Relaxed structures from a DFT study of N on As's site at the As core of the Lomer edge dislocation in GaAs (F-43m)

They can include metastable forms and reference structures, such as a clean host or a free molecule. Learned potentials proposed many of the starting structures, and made any amorphous part.

The defect in the dipole's cell (As279Ga280N), relaxed in r2SCAN:
560
Lattice="19.9079 -20.1493 -2.0116 19.9108 20.1493 1.9971 0 0 16.0337" pbc="T T T"
Ga 19.907 -18.001 -0.007
As 22.018 -16.568 -0.008
As 18.013 -16.515 -0.008
Ga 24.432 -12.282 -0.01
Ga 20.441 -12.25 -0.008
Ga 16.549 -12.138 -0.006
Ga 12.639 -11.991 -0.006
As 26.511 -10.88 -0.01
As 18.535 -10.752 -0.007
As 22.454 -10.81 -0.01
As 10.615 -10.688 -0.004
As 14.636 -10.684 -0.006
Ga 8.633 -6.678 -0.004
Ga 12.598 -6.677 -0.005
Ga 16.492 -6.574 -0.006
Ga 20.368 -6.475 -0.008
Ga 24.382 -6.46 -0.01
Ga 28.471 -6.367 -0.011
Ga 32.58 -6.368 -0.011
As 10.615 -5.364 -0.004
As 6.728 -5.227 -0.003
As 14.503 -5.227 -0.005
As 18.35 -5.045 -0.007
As 22.319 -5.024 -0.009
As 26.361 -4.962 -0.009
As 34.689 -4.962 -0.011
As 30.526 -4.839 -0.012
Ga 9.398 -1.239 -0.004
Ga 11.834 -1.24 -0.004
Ga 5.551 -0.824 -0.001
Ga 15.68 -0.824 -0.006
Ga 1.538 -0.743 0.001
Ga 19.694 -0.743 -0.006
Ga 23.734 -0.692 -0.006
Ga 37.318 -0.692 -0.011
Ga 27.835 -0.563 0.016
Ga 33.217 -0.562 0.014
As 19.55 -19.406 1.999
Ga 18.284 -15.101 1.994
Ga 22.253 -15.143 1.994
As 20.323 -13.676 1.994
As 24.343 -13.737 1.994
As 16.482 -13.512 1.998
Ga 18.53 -9.36 1.998
Ga 22.456 -9.363 1.995
Ga 26.501 -9.388 1.994
Ga 30.525 -9.396 1.992
Ga 10.616 -9.338 1.991
Ga 14.619 -9.345 2.001
As 8.608 -8.022 1.999
As 12.622 -8.021 1.998
As 16.571 -7.943 2.001
As 20.47 -7.898 1.996
As 24.466 -7.922 1.994
As 28.513 -7.867 1.993
Ga 10.616 -4.032 2
Ga 6.846 -3.867 2.002
Ga 14.386 -3.866 2
Ga 18.158 -3.631 1.997
Ga 22.132 -3.593 1.996
Ga 26.228 -3.504 1.994
Ga 34.824 -3.504 1.992
Ga 30.526 -3.345 1.993
As 8.791 -2.514 2
As 12.44 -2.515 2
As 5.121 -2.218 2.003
As 16.11 -2.217 1.998
As 20.047 -2.152 1.997
As 24.06 -2.113 1.995
As 36.99 -2.113 1.991
As 28.23 -2.001 1.994
As 32.822 -2.001 1.992
Ga 8.176 1.909 2.002
Ga 13.056 1.909 1.999
Ga 4.035 2.098 2.004
Ga 17.197 2.098 1.997
Ga 21.234 2.149 1.996
Ga 25.219 2.214 1.995
Ga 35.834 2.214 1.99
Ga 29.003 2.939 1.992
Ga 32.048 2.937 1.991
As 10.616 3.107 2
As 6.23 3.466 2.002
As 15.002 3.466 1.998
As 19.123 3.581 1.997
As 23.128 3.633 1.996
As 26.849 3.97 1.994
As 34.202 3.969 1.991
N 30.526 4.189 1.993
Ga 8.6 7.721 2.001
Ga 12.634 7.721 1.999
Ga 16.71 7.867 1.998
Ga 20.701 7.899 1.996
Ga 24.592 8.012 1.995
Ga 28.503 8.158 1.993
As 10.617 9.247 2
As 14.63 9.269 1.999
As 18.687 9.338 1.998
As 22.606 9.398 1.995
As 26.505 9.465 1.994
Ga 24.651 13.575 1.995
Ga 16.761 13.689 1.999
Ga 20.774 13.675 1.997
As 18.824 15.125 1.998
As 22.792 15.104 1.996
Ga 30.527 5.333 3.644
As 29.29 1.431 3.95
As 31.758 1.429 3.949
As 28.589 6.742 3.931
As 32.463 6.742 3.929
Ga 19.949 -18.004 4.002
As 22.043 -16.566 4
As 18.073 -16.512 4.001
Ga 20.436 -12.251 3.999
Ga 24.43 -12.282 3.998
Ga 12.581 -12.055 3.954
Ga 16.542 -12.142 4.003
As 26.51 -10.88 3.998
As 18.528 -10.754 4.002
As 22.451 -10.811 3.998
As 10.615 -10.688 3.991
As 14.595 -10.733 3.975
Ga 8.635 -6.682 4.004
Ga 12.596 -6.681 4.002
Ga 16.492 -6.574 4.005
Ga 20.368 -6.475 4.001
Ga 24.381 -6.46 3.998
Ga 28.471 -6.368 3.997
Ga 32.58 -6.368 3.996
As 10.615 -5.365 4.004
As 6.73 -5.23 4.005
As 14.501 -5.23 4.004
As 18.35 -5.045 4.003
As 22.318 -5.025 4
As 26.361 -4.962 3.997
As 34.69 -4.962 3.995
As 30.526 -4.839 3.997
Ga 9.398 -1.241 4.005
Ga 11.833 -1.241 4.005
Ga 5.551 -0.825 4.007
Ga 15.68 -0.825 4.002
Ga 1.539 -0.745 4.008
Ga 19.693 -0.745 4.001
Ga 23.733 -0.692 3.997
Ga 37.318 -0.692 3.992
Ga 27.835 -0.563 3.972
Ga 33.217 -0.562 3.97
As 7.748 0.527 4.007
As 13.482 0.527 4.003
As 3.674 0.692 4.009
As 17.557 0.693 4.002
As 21.59 0.743 4.002
As 25.63 0.823 4.003
As 35.422 0.824 3.998
Ga 10.616 4.634 4.003
Ga 6.4 4.91 4.005
Ga 14.833 4.91 4.002
Ga 18.888 5.006 3.999
Ga 22.858 5.048 3.997
Ga 26.671 5.324 3.998
Ga 34.381 5.323 3.995
As 8.58 6.215 4.004
As 12.652 6.215 4.003
As 16.797 6.412 4.001
As 20.818 6.473 3.999
As 24.658 6.638 3.999
Ga 14.641 10.761 4.003
Ga 18.686 10.785 4.002
Ga 22.611 10.79 4
Ga 26.522 10.804 4.001
As 16.676 12.227 4.003
As 24.571 12.206 4.001
As 12.63 12.282 4.004
As 20.671 12.251 4.001
Ga 22.984 16.518 4.001
Ga 19.011 16.556 4.002
As 21.095 17.997 4.001
As 30.526 4.303 5.878
As 19.557 -19.405 6.006
Ga 18.294 -15.095 6.005
Ga 22.259 -15.141 6.004
As 20.33 -13.672 6.005
As 24.347 -13.735 6.003
As 16.478 -13.521 6.006
Ga 10.615 -9.351 6.003
Ga 14.602 -9.375 5.986
Ga 18.527 -9.363 6.006
Ga 22.454 -9.363 6.003
Ga 26.501 -9.388 6.002
Ga 30.525 -9.395 6.001
As 8.611 -8.031 6.004
As 12.619 -8.031 6.003
As 16.555 -7.963 5.998
As 20.467 -7.9 6.004
As 24.464 -7.922 6.002
As 28.512 -7.867 6.001
Ga 10.615 -4.036 6.01
Ga 6.846 -3.87 6.01
Ga 14.385 -3.87 6.009
Ga 18.156 -3.634 6.008
Ga 22.132 -3.592 6.003
Ga 26.233 -3.493 5.993
Ga 34.818 -3.494 5.991
Ga 30.526 -3.333 5.995
As 8.792 -2.517 6.009
As 12.439 -2.518 6.01
As 5.122 -2.22 6.012
As 16.109 -2.219 6.007
As 20.045 -2.153 6.006
As 24.061 -2.11 6.001
As 36.99 -2.11 5.997
As 28.235 -1.98 5.983
As 32.816 -1.98 5.981
Ga 8.182 1.909 6.01
Ga 13.05 1.909 6.007
Ga 4.053 2.097 6.012
Ga 17.179 2.097 6.005
Ga 21.192 2.145 6.005
Ga 25.133 2.213 6.007
Ga 35.919 2.214 6.001
Ga 28.804 2.7 5.996
Ga 32.246 2.698 5.995
As 10.616 3.108 6.008
As 6.24 3.468 6.01
As 14.992 3.467 6.007
As 19.097 3.583 6.005
As 23.068 3.636 6.005
As 26.771 3.939 5.996
As 34.279 3.938 5.994
Ga 8.6 7.721 6.008
Ga 12.634 7.721 6.007
Ga 16.711 7.867 6.005
Ga 20.706 7.898 6.003
Ga 24.599 8.007 6.004
Ga 28.561 8.095 5.952
As 10.617 9.247 6.008
As 14.631 9.269 6.007
As 18.691 9.337 6.005
As 22.613 9.396 6.004
As 26.545 9.416 5.976
Ga 24.65 13.575 6.006
Ga 16.762 13.689 6.007
Ga 20.774 13.674 6.006
As 18.824 15.125 6.006
As 22.792 15.104 6.006
Ga 19.952 -18.004 8.009
As 22.046 -16.565 8.008
As 18.076 -16.512 8.009
Ga 24.433 -12.28 8.008
Ga 20.441 -12.247 8.009
Ga 16.545 -12.146 8.011
Ga 12.621 -12.001 8.012
As 26.512 -10.878 8.007
As 18.53 -10.756 8.01
As 22.455 -10.808 8.008
As 10.615 -10.686 8.013
As 14.627 -10.697 8.011
Ga 8.635 -6.692 8.013
Ga 12.596 -6.691 8.011
Ga 16.48 -6.595 8.011
Ga 20.366 -6.475 8.008
Ga 24.382 -6.456 8.004
Ga 28.471 -6.365 8.004
Ga 32.58 -6.365 8.003
As 10.615 -5.375 8.012
As 6.733 -5.236 8.013
As 14.499 -5.236 8.011
As 18.339 -5.058 8.009
As 22.316 -5.024 8.007
As 26.362 -4.956 8
As 34.688 -4.956 7.998
As 30.526 -4.836 8
Ga 9.398 -1.24 8.012
Ga 11.833 -1.241 8.012
Ga 5.554 -0.826 8.015
Ga 15.676 -0.825 8.01
Ga 1.543 -0.745 8.016
Ga 19.689 -0.745 8.009
Ga 23.728 -0.694 8.007
Ga 37.324 -0.693 8.003
Ga 27.824 -0.604 8.004
Ga 33.228 -0.604 8.002
As 7.75 0.528 8.014
As 13.48 0.528 8.011
As 3.679 0.693 8.016
As 17.552 0.693 8.009
As 21.583 0.744 8.009
As 25.622 0.822 8.008
As 35.43 0.823 8.003
As 29.282 1.363 8.002
As 31.767 1.361 8.001
Ga 10.616 4.635 8.012
Ga 6.403 4.912 8.014
Ga 14.83 4.911 8.011
Ga 18.882 5.008 8.009
Ga 22.847 5.053 8.009
Ga 26.674 5.302 8.003
Ga 34.377 5.301 8.001
Ga 30.526 5.557 7.951
As 8.582 6.217 8.013
As 12.651 6.216 8.012
As 16.793 6.414 8.011
As 20.811 6.477 8.01
As 24.662 6.629 8.007
As 28.521 6.819 7.996
As 32.53 6.819 7.994
Ga 14.642 10.761 8.011
Ga 18.688 10.785 8.01
Ga 22.615 10.787 8.008
Ga 26.539 10.774 7.987
As 16.678 12.226 8.011
As 20.674 12.249 8.009
As 24.586 12.187 7.999
As 12.63 12.282 8.012
Ga 22.986 16.515 8.012
Ga 19.01 16.558 8.009
As 21.097 17.996 8.01
As 19.558 -19.407 10.012
Ga 18.294 -15.096 10.013
Ga 22.259 -15.141 10.013
As 20.33 -13.672 10.013
As 24.347 -13.735 10.012
As 16.478 -13.521 10.015
Ga 10.615 -9.351 10.022
Ga 14.602 -9.374 10.036
Ga 18.528 -9.362 10.014
Ga 22.456 -9.36 10.013
Ga 26.502 -9.385 10.011
Ga 30.525 -9.393 10.01
As 8.61 -8.031 10.022
As 12.619 -8.03 10.02
As 16.556 -7.962 10.024
As 20.468 -7.898 10.013
As 24.467 -7.917 10.012
As 28.513 -7.863 10.01
Ga 10.615 -4.036 10.014
Ga 6.847 -3.871 10.016
Ga 14.385 -3.87 10.015
Ga 18.155 -3.635 10.01
Ga 22.13 -3.593 10.011
Ga 26.226 -3.507 10.011
Ga 34.826 -3.507 10.009
Ga 30.526 -3.348 10.009
As 8.792 -2.517 10.015
As 12.439 -2.518 10.015
As 5.123 -2.22 10.018
As 16.108 -2.219 10.013
As 20.043 -2.154 10.011
As 24.058 -2.113 10.012
As 36.993 -2.112 10.007
As 28.227 -2.007 10.01
As 32.825 -2.007 10.009
Ga 8.183 1.909 10.018
Ga 13.049 1.909 10.015
Ga 4.055 2.097 10.02
Ga 17.177 2.097 10.013
Ga 21.188 2.145 10.013
Ga 25.128 2.209 10.012
Ga 35.924 2.21 10.007
Ga 28.795 2.695 10.01
Ga 32.255 2.692 10.009
As 10.616 3.108 10.017
As 6.241 3.468 10.018
As 14.991 3.467 10.015
As 19.095 3.584 10.014
As 23.065 3.637 10.013
As 26.767 3.936 10.011
As 34.283 3.935 10.009
As 30.526 4.291 10.009
Ga 8.601 7.723 10.018
Ga 12.633 7.723 10.017
Ga 16.709 7.869 10.015
Ga 20.701 7.901 10.014
Ga 24.596 8.004 10.012
Ga 28.521 8.148 10.01
As 10.617 9.249 10.018
As 14.63 9.271 10.016
As 18.687 9.341 10.016
As 22.611 9.394 10.012
As 26.515 9.451 10.012
Ga 24.663 13.554 10.012
Ga 16.761 13.693 10.012
Ga 20.776 13.674 10.013
As 18.826 15.126 10.013
As 22.803 15.09 10.012
Ga 19.949 -18.005 12.016
As 22.043 -16.566 12.017
As 18.073 -16.513 12.017
Ga 20.437 -12.25 12.019
Ga 24.431 -12.281 12.016
Ga 16.543 -12.142 12.018
As 26.511 -10.879 12.015
As 18.528 -10.754 12.018
As 22.451 -10.81 12.016
As 10.615 -10.688 12.034
As 14.596 -10.733 12.046
Ga 8.635 -6.681 12.022
Ga 12.596 -6.68 12.02
Ga 16.493 -6.574 12.018
Ga 20.369 -6.474 12.017
Ga 24.384 -6.455 12.019
Ga 28.471 -6.364 12.016
Ga 32.58 -6.364 12.016
As 10.615 -5.365 12.02
As 6.73 -5.229 12.022
As 14.501 -5.229 12.02
As 18.35 -5.044 12.017
As 22.319 -5.023 12.017
As 26.364 -4.955 12.022
As 34.687 -4.955 12.02
As 30.526 -4.835 12.019
Ga 9.398 -1.242 12.019
Ga 11.833 -1.242 12.019
Ga 5.554 -0.826 12.022
Ga 15.677 -0.826 12.017
Ga 1.544 -0.747 12.023
Ga 19.688 -0.747 12.016
Ga 23.728 -0.694 12.016
Ga 37.324 -0.694 12.012
Ga 27.824 -0.604 12.017
Ga 33.228 -0.604 12.016
As 7.75 0.527 12.022
As 13.48 0.527 12.018
As 3.679 0.692 12.024
As 17.552 0.693 12.017
As 21.582 0.743 12.015
As 25.622 0.822 12.016
As 35.43 0.823 12.011
As 29.282 1.363 12.018
As 31.766 1.361 12.017
Ga 10.616 4.635 12.021
Ga 6.403 4.911 12.023
Ga 14.83 4.911 12.019
Ga 18.882 5.008 12.018
Ga 22.847 5.053 12.017
Ga 26.674 5.302 12.018
Ga 34.377 5.301 12.016
As 8.582 6.217 12.022
As 12.651 6.216 12.021
As 16.793 6.414 12.019
As 20.811 6.477 12.018
As 24.662 6.629 12.016
As 28.521 6.82 12.025
As 32.531 6.82 12.023
Ga 14.641 10.764 12.021
Ga 18.686 10.788 12.02
Ga 22.614 10.788 12.017
Ga 26.539 10.774 12.036
As 16.675 12.232 12.02
As 24.586 12.187 12.025
As 12.63 12.286 12.021
As 20.673 12.251 12.018
Ga 22.987 16.514 12.013
Ga 19.013 16.557 12.018
As 21.1 17.995 12.015
Ga 12.581 -12.054 12.07
Ga 30.526 5.558 12.068
As 19.549 -19.405 14.021
Ga 18.284 -15.101 14.025
Ga 22.253 -15.143 14.022
As 20.323 -13.676 14.023
As 24.343 -13.737 14.02
As 16.482 -13.512 14.022
Ga 18.53 -9.36 14.022
Ga 22.456 -9.363 14.02
Ga 26.502 -9.388 14.019
Ga 30.525 -9.395 14.018
Ga 10.616 -9.338 14.034
Ga 14.619 -9.345 14.021
As 8.608 -8.021 14.027
As 12.622 -8.021 14.025
As 16.571 -7.943 14.021
As 20.471 -7.898 14.021
As 24.466 -7.922 14.02
As 28.513 -7.866 14.019
Ga 10.616 -4.032 14.025
Ga 6.846 -3.866 14.025
Ga 14.386 -3.866 14.024
Ga 18.159 -3.63 14.022
Ga 22.133 -3.591 14.022
Ga 26.234 -3.493 14.029
Ga 34.818 -3.493 14.027
Ga 30.526 -3.333 14.024
As 8.791 -2.514 14.025
As 12.44 -2.515 14.025
As 5.121 -2.217 14.027
As 16.11 -2.216 14.022
As 20.047 -2.15 14.022
As 24.061 -2.109 14.023
As 36.989 -2.109 14.018
As 28.236 -1.98 14.039
As 32.816 -1.979 14.037
Ga 8.182 1.909 14.026
Ga 13.05 1.909 14.023
Ga 4.053 2.096 14.028
Ga 17.179 2.097 14.021
Ga 21.192 2.144 14.02
Ga 25.134 2.212 14.017
Ga 35.919 2.213 14.012
Ga 28.804 2.701 14.022
Ga 32.246 2.698 14.022
As 10.616 3.107 14.025
As 6.24 3.467 14.027
As 14.992 3.467 14.023
As 19.097 3.583 14.022
As 23.068 3.636 14.02
As 26.771 3.939 14.025
As 34.279 3.938 14.023
Ga 8.6 7.722 14.026
Ga 12.634 7.722 14.025
Ga 16.711 7.868 14.024
Ga 20.706 7.899 14.023
Ga 24.599 8.008 14.019
As 10.617 9.249 14.025
As 14.631 9.27 14.024
As 18.69 9.339 14.023
As 22.613 9.396 14.02
As 26.545 9.416 14.046
Ga 24.65 13.576 14.018
Ga 16.759 13.694 14.027
Ga 20.773 13.675 14.022
As 18.823 15.127 14.023
As 22.791 15.105 14.02
As 30.526 4.303 14.14
Ga 28.561 8.095 14.068
As 7.748 0.527 16.031
As 13.483 0.528 16.027
As 3.674 0.693 16.032
As 17.557 0.693 16.025
As 21.591 0.744 16.024
As 25.631 0.823 16.021
As 35.422 0.824 16.016
Ga 10.616 4.634 16.03
Ga 6.4 4.91 16.032
Ga 14.833 4.91 16.028
Ga 18.888 5.006 16.028
Ga 22.858 5.048 16.028
Ga 26.67 5.325 16.024
Ga 34.381 5.323 16.021
As 8.58 6.215 16.03
As 12.652 6.215 16.029
As 16.797 6.412 16.028
As 20.818 6.473 16.027
As 24.658 6.638 16.023
Ga 14.641 10.761 16.029
Ga 18.686 10.786 16.027
Ga 22.611 10.79 16.024
Ga 26.522 10.804 16.021
As 16.676 12.227 16.028
As 24.571 12.206 16.022
As 12.63 12.283 16.029
As 20.671 12.251 16.026
Ga 22.984 16.519 16.026
Ga 19.009 16.558 16.028
As 21.095 17.999 16.026
As 29.291 1.432 16.069
As 31.758 1.429 16.068
As 28.588 6.742 16.09
As 32.463 6.741 16.088
Ga 30.526 5.333 16.375
